Relaxed structures from a DFT study of Pt on Mo's site in free-standing monolayer 2H-MoTe2

They can include metastable forms and reference structures, such as a clean host or a free molecule. Learned potentials proposed many of the starting structures, and made any amorphous part.

A slab (Mo35PtTe72, charge +1, net moment 1 μB), relaxed in r2SCAN+rVV10:
108
Lattice="21.2375 0 0 -10.6187 18.3922 0 0 0 20" pbc="T T F"
Te 1.786 5.182 8.143
Te -5.288 17.353 8.15
Te 7.098 2.032 8.217
Te 10.629 2.042 8.199
Te 14.164 2.04 8.203
Te 17.712 2.038 8.205
Te 3.589 2.075 8.194
Te -1.759 5.133 8.179
Te 5.317 5.129 8.214
Te 8.856 5.104 8.203
Te 12.395 5.103 8.206
Te 15.936 5.103 8.211
Te -3.542 8.175 8.206
Te 0 8.184 8.221
Te 3.548 8.195 8.198
Te 7.086 8.171 8.197
Te 10.624 8.165 8.206
Te 14.16 8.164 8.196
Te -5.315 11.235 8.208
Te -1.774 11.244 8.196
Te 1.761 11.244 8.199
Te 5.3 11.226 8.203
Te 8.845 11.222 8.207
Te 12.397 11.229 8.21
Te -7.068 14.302 8.153
Te -3.552 14.311 8.229
Te -0.007 14.302 8.2
Te 3.522 14.296 8.209
Te 7.018 14.252 8.162
Te 10.604 14.272 8.194
Te 5.274 17.349 8.189
Te 8.753 17.261 8.229
Te -1.761 17.369 8.199
Te 1.763 17.369 8.204
Te 0.075 2.103 8.3
Te -8.923 17.436 8.399
Mo 3.7 0.037 10
Mo 10.621 0.004 10
Pt 20.936 0.066 10
Mo -1.781 3.132 10
Mo 5.336 3.08 10
Mo 8.872 3.061 10
Mo 12.398 3.056 10
Mo 15.937 3.052 10
Mo 1.907 3.237 10
Mo -3.518 6.125 10
Mo 0.011 6.113 10
Mo 7.094 6.142 10
Mo 10.625 6.123 10
Mo 14.165 6.13 10
Mo 3.521 6.164 10
Mo -1.781 9.21 10
Mo 1.784 9.212 10
Mo 5.32 9.193 10
Mo 8.848 9.186 10
Mo 12.401 9.183 10
Mo 15.917 9.186 10
Mo -3.541 12.247 10
Mo 10.618 12.243 10
Mo -7.077 12.289 10
Mo -0.008 12.262 10
Mo 3.531 12.251 10
Mo 7.065 12.256 10
Mo 8.773 15.175 10
Mo 12.423 15.199 10
Mo -5.362 15.349 10
Mo -1.757 15.337 10
Mo 1.758 15.326 10
Mo 5.309 15.311 10
Mo -3.542 18.351 10
Mo 3.539 18.385 10
Mo 7.019 18.366 10
Te -8.923 17.436 11.602
Te 0.075 2.103 11.701
Te 7.099 2.032 11.783
Te 10.629 2.042 11.801
Te 14.163 2.04 11.797
Te 17.712 2.038 11.795
Te 3.589 2.075 11.806
Te -1.759 5.133 11.822
Te 5.318 5.129 11.785
Te 8.856 5.104 11.796
Te 12.395 5.103 11.794
Te 15.936 5.103 11.789
Te -3.542 8.175 11.794
Te 0 8.184 11.779
Te 3.548 8.194 11.801
Te 7.086 8.171 11.803
Te 10.624 8.165 11.794
Te 14.16 8.164 11.804
Te -5.315 11.235 11.792
Te -1.774 11.244 11.804
Te 1.761 11.244 11.801
Te 5.3 11.226 11.797
Te 8.845 11.222 11.792
Te 12.397 11.229 11.79
Te -7.068 14.302 11.847
Te -3.552 14.311 11.771
Te -0.006 14.302 11.801
Te 3.522 14.295 11.791
Te 7.018 14.252 11.838
Te 10.604 14.272 11.806
Te 5.274 17.349 11.811
Te 8.753 17.261 11.772
Te -1.761 17.369 11.801
Te 1.763 17.369 11.796
Te 1.787 5.183 11.857
Te -5.287 17.353 11.85

A slab (Mo35PtTe72, charge +1, net moment 3 μB), relaxed in r2SCAN+rVV10:
108
Lattice="21.2375 0 0 -10.6187 18.3922 0 0 0 20" pbc="T T F"
Te 1.766 5.189 8.121
Te -5.24 17.327 8.121
Te 3.529 2.037 8.244
Te 7.08 2.034 8.208
Te 10.617 2.048 8.194
Te 14.149 2.047 8.208
Te 17.683 2.047 8.2
Te 5.301 5.115 8.207
Te 8.842 5.105 8.21
Te 12.385 5.11 8.204
Te 15.927 5.116 8.21
Te -1.767 5.152 8.167
Te -3.547 8.181 8.203
Te -0.003 8.189 8.219
Te 3.547 8.186 8.208
Te 7.082 8.171 8.195
Te 10.617 8.171 8.204
Te 14.153 8.172 8.199
Te -5.307 11.231 8.203
Te -1.765 11.242 8.196
Te 1.768 11.244 8.197
Te 5.307 11.232 8.202
Te 8.847 11.23 8.208
Te 12.394 11.235 8.21
Te -7.041 14.287 8.169
Te -3.529 14.295 8.219
Te 0.003 14.301 8.197
Te 3.528 14.298 8.211
Te 7.038 14.274 8.177
Te 10.614 14.291 8.199
Te 8.754 17.317 8.238
Te -1.755 17.371 8.208
Te 1.762 17.372 8.202
Te 5.262 17.35 8.175
Te 0.024 2.06 8.343
Te -8.819 17.383 8.341
Mo 10.626 0.014 9.999
Mo 17.586 -0.001 10.001
Mo 5.328 3.077 9.999
Mo 8.853 3.051 9.999
Mo 12.378 3.065 10
Mo 15.922 3.069 10
Mo 19.394 3.174 10.001
Mo 1.82 3.284 10
Mo -3.524 6.138 10
Mo 0.012 6.119 10
Mo 3.507 6.135 9.999
Mo 7.069 6.141 9.999
Mo 10.617 6.13 9.999
Mo 14.155 6.136 10
Mo -1.784 9.21 9.999
Mo 1.779 9.213 9.999
Mo 5.325 9.196 9.999
Mo 8.843 9.187 10
Mo 12.391 9.191 10
Mo 15.918 9.191 10
Mo -3.534 12.243 10
Mo -7.065 12.271 10
Mo 0.002 12.263 9.999
Mo 3.536 12.252 10
Mo 7.07 12.262 10
Mo 10.618 12.255 10
Mo 8.794 15.232 10.001
Mo 12.444 15.211 10
Mo -5.313 15.343 10
Mo -1.751 15.326 9.999
Mo 1.759 15.329 10
Mo 5.308 15.327 10
Mo -6.864 18.326 10
Pt 10.477 18.305 10.003
Mo -3.551 18.362 9.999
Mo 3.536 18.384 10
Te 0.025 2.061 11.658
Te -8.817 17.383 11.661
Te 3.53 2.038 11.756
Te 7.08 2.034 11.791
Te 10.617 2.048 11.805
Te 14.149 2.047 11.792
Te 17.683 2.047 11.801
Te 5.301 5.115 11.791
Te 8.842 5.105 11.788
Te 12.384 5.11 11.795
Te 15.927 5.117 11.791
Te -1.767 5.153 11.833
Te -3.546 8.182 11.796
Te -0.003 8.189 11.78
Te 3.547 8.186 11.791
Te 7.082 8.171 11.804
Te 10.617 8.17 11.795
Te 14.153 8.172 11.801
Te -5.307 11.231 11.797
Te -1.765 11.242 11.803
Te 1.768 11.244 11.802
Te 5.306 11.232 11.798
Te 8.847 11.23 11.792
Te 12.394 11.235 11.79
Te -7.041 14.286 11.832
Te -3.528 14.295 11.78
Te 0.002 14.301 11.803
Te 3.527 14.298 11.789
Te 7.038 14.274 11.823
Te 10.615 14.291 11.801
Te 8.752 17.316 11.765
Te -1.755 17.371 11.791
Te 1.762 17.372 11.797
Te 5.261 17.35 11.825
Te 1.766 5.19 11.878
Te -5.24 17.328 11.879

A slab (Mo35PtTe72, charge +2, net moment 2 μB), relaxed in HSE06:
108
Lattice="21.0747 0 0 -10.5374 18.2512 0 0 0 20" pbc="T T F"
Te 3.57 2.044 8.19
Te 7.05 2.034 8.217
Te 10.537 2.04 8.199
Te 14.024 2.034 8.217
Te 17.503 2.044 8.191
Te -1.757 5.074 8.157
Te 1.756 5.074 8.157
Te 5.277 5.092 8.215
Te 8.786 5.084 8.21
Te 12.288 5.083 8.21
Te 15.797 5.092 8.215
Te -3.519 8.107 8.211
Te 0 8.083 8.237
Te 3.518 8.108 8.211
Te 7.033 8.122 8.202
Te 10.537 8.125 8.21
Te 14.041 8.122 8.202
Te -5.266 11.145 8.211
Te -1.753 11.142 8.205
Te 1.752 11.142 8.205
Te 5.265 11.146 8.211
Te 8.781 11.164 8.214
Te 12.294 11.163 8.214
Te -6.992 14.181 8.19
Te -3.501 14.186 8.223
Te 0 14.183 8.205
Te 3.5 14.187 8.223
Te 6.992 14.182 8.191
Te 10.538 14.211 8.213
Te -5.192 17.215 8.159
Te -1.736 17.237 8.208
Te 1.736 17.237 8.209
Te 5.192 17.216 8.16
Te -8.654 17.238 8.266
Te 8.655 17.24 8.268
Te 0 1.928 8.397
Mo 3.706 0.038 10
Mo 10.537 0.018 10
Mo 17.367 0.039 10.001
Mo 1.87 3.13 10
Mo 5.291 3.061 10
Mo 8.797 3.051 10
Mo 12.276 3.051 10
Mo 15.782 3.061 10.001
Mo 19.204 3.13 10
Mo 0 6.002 10
Mo -3.486 6.074 10
Mo 3.486 6.074 10
Mo 7.031 6.105 10
Mo 10.537 6.099 10
Mo 14.043 6.105 10.001
Mo -1.77 9.12 10
Mo 1.77 9.12 10
Mo 5.28 9.119 10
Mo 8.779 9.138 10.001
Mo 12.295 9.137 10.001
Mo 15.795 9.119 10.001
Mo -7.016 12.179 10.001
Mo -3.507 12.15 10.001
Mo 0 12.157 10
Mo 3.507 12.151 10
Mo 7.016 12.18 10.001
Mo 10.537 12.185 10.001
Mo -8.724 15.177 10.001
Mo -5.27 15.227 10.001
Mo -1.74 15.21 10
Mo 1.739 15.21 10
Mo 5.269 15.228 10.001
Mo 8.726 15.178 10.001
Pt 10.539 17.947 10.001
Mo -3.499 18.235 10
Mo 3.498 18.236 10.001
Te 0 1.929 11.604
Te -8.653 17.239 11.735
Te 8.655 17.24 11.734
Te 3.57 2.044 11.81
Te 7.05 2.034 11.783
Te 10.537 2.04 11.801
Te 14.024 2.034 11.784
Te 17.504 2.045 11.81
Te -1.757 5.074 11.843
Te 1.756 5.074 11.843
Te 5.277 5.092 11.785
Te 8.785 5.083 11.79
Te 12.288 5.083 11.79
Te 15.797 5.092 11.786
Te -3.518 8.107 11.79
Te 0 8.083 11.763
Te 3.518 8.107 11.789
Te 7.033 8.122 11.799
Te 10.537 8.124 11.791
Te 14.041 8.122 11.799
Te -5.265 11.145 11.791
Te -1.752 11.142 11.795
Te 1.752 11.142 11.795
Te 5.265 11.146 11.79
Te 8.78 11.163 11.788
Te 12.294 11.163 11.788
Te -6.992 14.181 11.812
Te -3.5 14.186 11.778
Te 0 14.183 11.795
Te 3.5 14.186 11.778
Te 6.992 14.182 11.811
Te 10.538 14.211 11.79
Te -5.192 17.216 11.841
Te -1.736 17.237 11.792
Te 1.735 17.237 11.792
Te 5.191 17.216 11.842

A slab (Mo35PtTe72, charge +2), relaxed in HSE06:
108
Lattice="21.0747 0 0 -10.5374 18.2512 0 0 0 20" pbc="T T F"
Te 7.072 2.032 8.226
Te 10.553 2.034 8.207
Te 14.043 2.028 8.198
Te 17.557 2.015 8.209
Te 3.621 2.091 8.158
Te -1.738 5.049 8.175
Te 1.779 5.081 8.175
Te 5.296 5.108 8.226
Te 8.802 5.082 8.201
Te 12.303 5.074 8.215
Te 15.812 5.06 8.222
Te -3.517 8.095 8.22
Te 0 8.086 8.237
Te 3.517 8.118 8.198
Te 7.038 8.123 8.207
Te 10.546 8.118 8.215
Te 14.049 8.111 8.196
Te -1.77 11.145 8.201
Te 1.739 11.143 8.211
Te 5.253 11.138 8.214
Te 8.778 11.148 8.198
Te -5.285 11.157 8.22
Te 12.289 11.163 8.222
Te 6.966 14.148 8.203
Te -7.033 14.221 8.174
Te -3.534 14.208 8.237
Te -0.018 14.185 8.211
Te 3.476 14.175 8.201
Te 10.524 14.197 8.208
Te 8.616 17.142 8.163
Te -1.748 17.238 8.198
Te 1.735 17.232 8.214
Te 5.198 17.21 8.203
Te -5.247 17.251 8.175
Te 0.091 1.968 8.359
Te -8.787 17.346 8.359
Mo 10.528 0.005 10.001
Mo 14.032 0.009 10.001
Mo 3.665 0.143 10
Mo 12.312 3.037 10.001
Mo 15.798 3.014 10.001
Mo 1.956 3.102 10
Mo 5.311 3.066 10.001
Mo 8.821 3.064 10.001
Mo 19.294 3.068 10
Mo -3.474 6.045 10.001
Mo 0 6.01 10.001
Mo 3.499 6.113 10.001
Mo 7.064 6.108 10.001
Mo 10.545 6.088 10.001
Mo 14.059 6.097 10.001
Mo -1.77 9.126 10.001
Mo 1.775 9.118 10.001
Mo 5.268 9.115 10.001
Mo 8.786 9.145 10.001
Mo 12.309 9.127 10.001
Mo 15.785 9.113 10.001
Mo 7.024 12.147 10.001
Mo -7.039 12.22 10
Mo -3.519 12.155 10.001
Mo -0.023 12.154 10.001
Mo 3.495 12.163 10.001
Mo 10.51 12.175 10
Mo -5.332 15.246 10
Mo -1.753 15.229 10.001
Mo 1.743 15.196 10.001
Mo 5.226 15.186 10
Mo 8.716 15.189 10
Mo 12.304 15.174 10
Pt 10.228 18.072 10
Mo -3.493 18.225 10.001
Mo 6.974 18.205 10
Te 0.091 1.968 11.641
Te -8.787 17.345 11.641
Te 7.072 2.032 11.776
Te 10.553 2.034 11.795
Te 14.044 2.028 11.804
Te 17.558 2.015 11.792
Te 3.621 2.09 11.842
Te -1.738 5.049 11.826
Te 1.779 5.081 11.826
Te 5.296 5.108 11.776
Te 8.802 5.082 11.801
Te 12.303 5.074 11.787
Te 15.812 5.06 11.779
Te -3.517 8.095 11.781
Te 0 8.086 11.764
Te 3.517 8.118 11.804
Te 7.038 8.123 11.795
Te 10.546 8.118 11.787
Te 14.049 8.111 11.805
Te -1.77 11.145 11.801
Te 1.739 11.143 11.791
Te 5.254 11.138 11.787
Te 8.778 11.149 11.803
Te -5.285 11.157 11.781
Te 12.289 11.164 11.779
Te 6.966 14.149 11.797
Te -7.033 14.221 11.826
Te -3.535 14.208 11.764
Te -0.018 14.185 11.791
Te 3.477 14.175 11.8
Te 10.524 14.198 11.792
Te 8.615 17.141 11.837
Te -1.748 17.238 11.804
Te 1.735 17.232 11.787
Te 5.198 17.21 11.798
Te -5.248 17.251 11.826

A slab (Mo35PtTe72, charge +2), relaxed in HSE06:
108
Lattice="21.0747 0 0 -10.5374 18.2512 0 0 0 20" pbc="T T F"
Te 3.572 2.043 8.19
Te 7.051 2.033 8.217
Te 10.538 2.039 8.199
Te 14.024 2.033 8.216
Te 17.503 2.043 8.19
Te -1.755 5.075 8.156
Te 1.756 5.075 8.156
Te 5.278 5.092 8.215
Te 8.786 5.083 8.21
Te 12.289 5.083 8.21
Te 15.798 5.092 8.215
Te -3.518 8.107 8.21
Te 0 8.083 8.237
Te 3.519 8.107 8.211
Te 7.034 8.122 8.201
Te 10.538 8.125 8.21
Te 14.042 8.121 8.201
Te -5.266 11.145 8.211
Te -1.752 11.141 8.205
Te 1.753 11.141 8.205
Te 5.266 11.145 8.21
Te 8.781 11.164 8.213
Te 12.294 11.163 8.213
Te -6.992 14.182 8.189
Te -3.5 14.186 8.223
Te 0 14.182 8.205
Te 3.5 14.185 8.222
Te 6.993 14.182 8.189
Te 10.538 14.212 8.212
Te -5.191 17.214 8.159
Te -1.735 17.236 8.208
Te 1.736 17.235 8.207
Te 5.191 17.214 8.159
Te -8.654 17.239 8.266
Te 8.656 17.241 8.267
Te 0.001 1.928 8.397
Mo 3.707 0.036 10
Mo 10.538 0.017 10
Mo 17.368 0.037 9.999
Mo 1.872 3.132 10
Mo 5.293 3.061 10
Mo 8.799 3.051 10
Mo 12.277 3.05 9.999
Mo 15.782 3.06 9.999
Mo 19.204 3.131 10
Mo 0.001 6.001 10
Mo -3.485 6.073 10
Mo 3.486 6.073 10
Mo 7.032 6.105 10
Mo 10.538 6.098 10
Mo 14.044 6.105 10
Mo -1.77 9.119 10
Mo 1.771 9.12 10
Mo 5.281 9.118 10
Mo 8.779 9.137 10
Mo 12.297 9.137 10
Mo 15.795 9.118 10
Mo -3.506 12.15 10
Mo 3.507 12.149 10
Mo -7.017 12.18 10
Mo 0 12.155 10
Mo 7.017 12.18 10
Mo 10.538 12.185 10
Mo -8.725 15.178 10
Mo -5.27 15.226 10
Mo -1.739 15.209 10
Mo 1.74 15.209 10
Mo 5.27 15.226 10
Mo 8.725 15.178 10
Pt 10.54 17.949 10.002
Mo -3.497 18.234 10
Mo 3.498 18.234 10
Te 0.001 1.929 11.603
Te -8.653 17.24 11.736
Te 8.654 17.24 11.734
Te 3.572 2.044 11.809
Te 7.051 2.033 11.783
Te 10.538 2.039 11.8
Te 14.024 2.033 11.783
Te 17.503 2.043 11.809
Te -1.755 5.074 11.844
Te 1.756 5.075 11.844
Te 5.278 5.092 11.785
Te 8.787 5.083 11.79
Te 12.289 5.083 11.789
Te 15.797 5.091 11.784
Te -3.518 8.107 11.789
Te 0 8.083 11.762
Te 3.519 8.107 11.789
Te 7.034 8.122 11.799
Te 10.538 8.124 11.789
Te 14.042 8.121 11.798
Te -5.266 11.145 11.789
Te -1.752 11.141 11.795
Te 1.753 11.141 11.795
Te 5.266 11.145 11.789
Te 8.781 11.163 11.787
Te 12.294 11.163 11.787
Te -6.992 14.182 11.811
Te -3.5 14.186 11.777
Te 0 14.182 11.795
Te 3.501 14.185 11.777
Te 6.993 14.182 11.81
Te 10.538 14.211 11.788
Te -5.19 17.215 11.841
Te -1.735 17.236 11.792
Te 1.736 17.236 11.792
Te 5.191 17.215 11.84

A slab (Mo35PtTe72, charge +1, net moment 3 μB), relaxed in HSE06:
108
Lattice="21.0747 0 0 -10.5374 18.2512 0 0 0 20" pbc="T T F"
Te 1.761 5.185 8.111
Te -5.21 17.186 8.111
Te 7.025 2.01 8.216
Te 10.54 2.027 8.201
Te 14.048 2.026 8.215
Te 17.563 2.026 8.212
Te -1.748 5.114 8.191
Te 5.263 5.081 8.213
Te 8.775 5.059 8.221
Te 12.293 5.063 8.211
Te 15.811 5.069 8.217
Te -3.517 8.119 8.209
Te -0.003 8.14 8.222
Te 3.524 8.134 8.218
Te 7.03 8.106 8.2
Te 10.54 8.099 8.212
Te 14.049 8.099 8.206
Te -5.267 11.141 8.212
Te 5.265 11.144 8.208
Te 8.78 11.134 8.218
Te 12.307 11.138 8.215
Te -1.753 11.16 8.203
Te 1.754 11.163 8.203
Te 6.973 14.149 8.171
Te -6.99 14.175 8.162
Te -3.508 14.186 8.23
Te 0.001 14.194 8.204
Te 3.5 14.189 8.218
Te 10.529 14.163 8.209
Te 8.693 17.141 8.231
Te -1.745 17.237 8.217
Te 1.751 17.237 8.208
Te 5.236 17.218 8.197
Te 3.5 2.027 8.273
Te 0.056 2.099 8.31
Te -8.819 17.279 8.398
Mo 10.549 0.011 10
Pt 20.812 0.05 10
Mo 8.789 3.017 10
Mo 12.289 3.036 10
Mo 15.81 3.036 10
Mo -1.788 3.125 10
Mo 5.301 3.064 10
Mo 1.8 3.319 10
Mo -3.5 6.094 10
Mo 0.022 6.097 10
Mo 3.486 6.1 10
Mo 7.014 6.096 10
Mo 10.541 6.075 10
Mo 14.05 6.078 10
Mo -1.769 9.145 10
Mo 5.292 9.129 10
Mo 8.777 9.108 10
Mo 12.301 9.112 10
Mo 15.797 9.115 10
Mo 1.763 9.152 10
Mo -3.508 12.148 10
Mo 10.546 12.142 10
Mo -7.013 12.178 10
Mo 0.002 12.172 10
Mo 3.509 12.158 10
Mo 7.012 12.168 10
Mo 8.71 15.078 10
Mo 12.359 15.073 10
Mo -5.289 15.222 10
Mo -1.738 15.209 10
Mo 1.747 15.212 10
Mo 5.275 15.197 10
Mo -6.796 18.16 10
Mo -3.535 18.21 10
Mo 3.51 18.24 10
Mo 6.965 18.231 10
Te -8.819 17.279 11.602
Te 3.501 2.027 11.727
Te 0.057 2.099 11.691
Te 7.025 2.01 11.783
Te 10.54 2.027 11.799
Te 14.047 2.026 11.785
Te 17.563 2.026 11.789
Te -1.748 5.114 11.809
Te 5.263 5.08 11.787
Te 8.775 5.059 11.779
Te 12.293 5.063 11.789
Te 15.811 5.069 11.783
Te -3.517 8.119 11.79
Te -0.003 8.14 11.778
Te 3.524 8.134 11.782
Te 7.03 8.105 11.8
Te 10.54 8.099 11.788
Te 14.049 8.099 11.794
Te -5.267 11.141 11.788
Te 5.265 11.144 11.792
Te 8.78 11.134 11.782
Te 12.307 11.138 11.785
Te -1.753 11.161 11.796
Te 1.754 11.163 11.797
Te 6.973 14.149 11.829
Te -6.99 14.175 11.838
Te -3.508 14.186 11.77
Te 0.001 14.194 11.796
Te 3.5 14.189 11.781
Te 10.529 14.163 11.791
Te 8.693 17.141 11.769
Te -1.745 17.237 11.782
Te 1.751 17.237 11.792
Te 5.235 17.218 11.804
Te 1.761 5.185 11.889
Te -5.21 17.186 11.888

A slab (Mo35PtTe72, charge +1, net moment 1 μB), relaxed in HSE06:
108
Lattice="21.0747 0 0 -10.5374 18.2512 0 0 0 20" pbc="T T F"
Te 1.765 5.206 8.109
Te -5.217 17.188 8.109
Te 7.022 2.011 8.217
Te 10.541 2.026 8.201
Te 14.053 2.023 8.217
Te 17.573 2.025 8.21
Te -1.746 5.115 8.202
Te 5.262 5.084 8.212
Te 8.775 5.057 8.222
Te 12.295 5.06 8.21
Te 15.812 5.065 8.215
Te -3.518 8.121 8.21
Te 3.523 8.143 8.218
Te 7.028 8.104 8.199
Te 10.54 8.094 8.211
Te 14.049 8.095 8.206
Te -0.006 8.151 8.219
Te -5.272 11.143 8.212
Te 5.26 11.144 8.205
Te 8.773 11.127 8.221
Te 12.305 11.131 8.215
Te -1.757 11.166 8.204
Te 1.751 11.17 8.203
Te 6.972 14.142 8.164
Te 10.526 14.142 8.197
Te -7.003 14.181 8.164
Te -3.516 14.19 8.232
Te -0.002 14.199 8.203
Te 3.503 14.194 8.223
Te -1.748 17.24 8.219
Te 1.753 17.238 8.207
Te 5.246 17.22 8.194
Te 3.496 2.033 8.276
Te 0.069 2.137 8.284
Te 8.721 17.131 8.259
Te -8.845 17.288 8.411
Mo 10.551 0.012 10
Pt 20.8 0.134 10.001
Mo 8.79 3.014 10
Mo 12.291 3.033 10
Mo 15.818 3.033 10
Mo -1.771 3.108 10
Mo 5.301 3.07 10
Mo 1.8 3.343 10
Mo -3.504 6.095 10
Mo 0.026 6.115 10
Mo 3.49 6.11 10
Mo 7.013 6.095 10
Mo 10.543 6.072 10
Mo 14.053 6.073 10
Mo -1.771 9.15 10
Mo 5.292 9.134 10
Mo 8.777 9.1 10
Mo 12.301 9.106 10
Mo 15.795 9.116 10
Mo 1.758 9.16 10
Mo 10.544 12.135 10
Mo -7.019 12.18 10
Mo -3.515 12.15 10
Mo -0.001 12.179 10
Mo 3.509 12.158 10
Mo 7.002 12.164 10
Mo 8.716 15.038 10
Mo 12.328 15.059 10
Mo -5.302 15.226 10
Mo -1.743 15.211 10
Mo 1.744 15.216 10
Mo 5.286 15.201 10
Mo -6.798 18.16 10
Mo -3.541 18.211 10
Mo 3.517 18.235 10
Mo 6.973 18.229 10
Te -8.845 17.288 11.589
Te 3.496 2.033 11.724
Te 0.069 2.137 11.716
Te 8.721 17.131 11.742
Te 7.022 2.011 11.783
Te 10.541 2.026 11.799
Te 14.053 2.023 11.783
Te 17.573 2.025 11.79
Te -1.746 5.115 11.798
Te 5.262 5.084 11.788
Te 8.775 5.057 11.778
Te 12.295 5.06 11.79
Te 15.813 5.065 11.785
Te -3.518 8.121 11.79
Te 3.523 8.143 11.782
Te 7.028 8.104 11.801
Te 10.54 8.094 11.79
Te 14.05 8.095 11.794
Te -0.006 8.151 11.781
Te -5.272 11.143 11.788
Te 5.26 11.144 11.795
Te 8.773 11.127 11.779
Te 12.305 11.131 11.785
Te -1.757 11.166 11.795
Te 1.751 11.17 11.797
Te 6.971 14.142 11.836
Te 10.526 14.142 11.803
Te -7.003 14.181 11.836
Te -3.516 14.19 11.768
Te -0.002 14.199 11.797
Te 3.503 14.194 11.777
Te -1.748 17.24 11.781
Te 1.753 17.238 11.793
Te 5.246 17.22 11.806
Te 1.765 5.206 11.891
Te -5.217 17.188 11.891

A slab (Mo35PtTe72, net moment 2 μB), relaxed in HSE06:
108
Lattice="21.0747 0 0 -10.5374 18.2512 0 0 0 20" pbc="T T F"
Te -1.739 5.142 8.114
Te 1.752 5.13 8.148
Te -5.168 17.199 8.136
Te 5.144 17.176 8.112
Te 3.547 2.044 8.233
Te 7.048 2.022 8.221
Te 10.542 2.032 8.202
Te 14.043 2.015 8.214
Te 5.269 5.088 8.223
Te 8.786 5.075 8.216
Te 12.304 5.07 8.223
Te 15.821 5.074 8.219
Te -3.52 8.119 8.222
Te 0.004 8.124 8.231
Te 3.521 8.126 8.211
Te 7.034 8.12 8.207
Te 10.541 8.117 8.213
Te 14.047 8.116 8.203
Te 5.261 11.146 8.209
Te -5.266 11.15 8.208
Te -1.755 11.152 8.202
Te 1.746 11.152 8.204
Te 8.779 11.163 8.216
Te 12.295 11.162 8.221
Te -6.991 14.187 8.196
Te -3.498 14.182 8.225
Te -0.007 14.181 8.202
Te 3.48 14.17 8.217
Te 6.973 14.177 8.2
Te 10.536 14.213 8.217
Te -1.732 17.23 8.206
Te 1.727 17.228 8.216
Te 17.576 2.012 8.28
Te 8.639 17.233 8.277
Te -8.652 17.253 8.277
Te 0.006 1.937 8.431
Mo 10.53 0.011 10
Mo 8.803 3.041 10
Mo 12.291 3.027 10
Mo 5.309 3.059 10
Mo 15.77 3.054 10
Mo 1.837 3.218 10
Mo -1.781 3.283 10
Mo -3.467 6.081 10
Mo -0.006 6.07 10
Mo 3.483 6.107 10
Mo 7.032 6.104 10
Mo 10.541 6.091 10
Mo 14.067 6.103 10
Mo -1.764 9.145 10
Mo 1.772 9.143 10
Mo 5.28 9.128 10
Mo 8.784 9.135 10
Mo 12.3 9.127 10
Mo 15.787 9.131 10
Mo -3.506 12.147 10
Mo 3.499 12.146 10
Mo -7.008 12.179 10
Mo -0.007 12.164 10
Mo 7.005 12.167 10
Mo 10.534 12.183 10
Mo -8.724 15.171 10
Mo -5.256 15.222 10
Mo -1.736 15.206 10
Mo 1.728 15.193 10
Mo 5.223 15.214 10
Mo 8.714 15.155 10
Pt 10.527 17.911 10
Mo 6.739 18.137 10
Mo -6.773 18.221 10
Mo -3.486 18.216 10
Mo 3.498 18.217 10
Te 0.006 1.937 11.57
Te 17.576 2.011 11.72
Te 8.638 17.232 11.723
Te -8.651 17.253 11.723
Te 3.547 2.044 11.767
Te 7.048 2.022 11.779
Te 10.542 2.032 11.798
Te 14.043 2.015 11.786
Te 5.269 5.088 11.777
Te 8.786 5.075 11.784
Te 12.304 5.07 11.777
Te 15.821 5.074 11.782
Te -3.52 8.119 11.779
Te 0.004 8.124 11.769
Te 3.521 8.126 11.79
Te 7.034 8.12 11.793
Te 10.541 8.117 11.787
Te 14.047 8.116 11.797
Te 5.261 11.146 11.791
Te -5.266 11.15 11.792
Te -1.755 11.152 11.799
Te 1.746 11.152 11.796
Te 8.779 11.163 11.784
Te 12.295 11.162 11.779
Te -6.991 14.187 11.804
Te -3.498 14.182 11.775
Te -0.007 14.181 11.799
Te 3.481 14.17 11.783
Te 6.973 14.177 11.8
Te 10.536 14.214 11.783
Te -1.732 17.23 11.794
Te 1.727 17.228 11.784
Te -1.739 5.142 11.886
Te 1.752 5.13 11.852
Te -5.168 17.199 11.864
Te 5.144 17.176 11.888
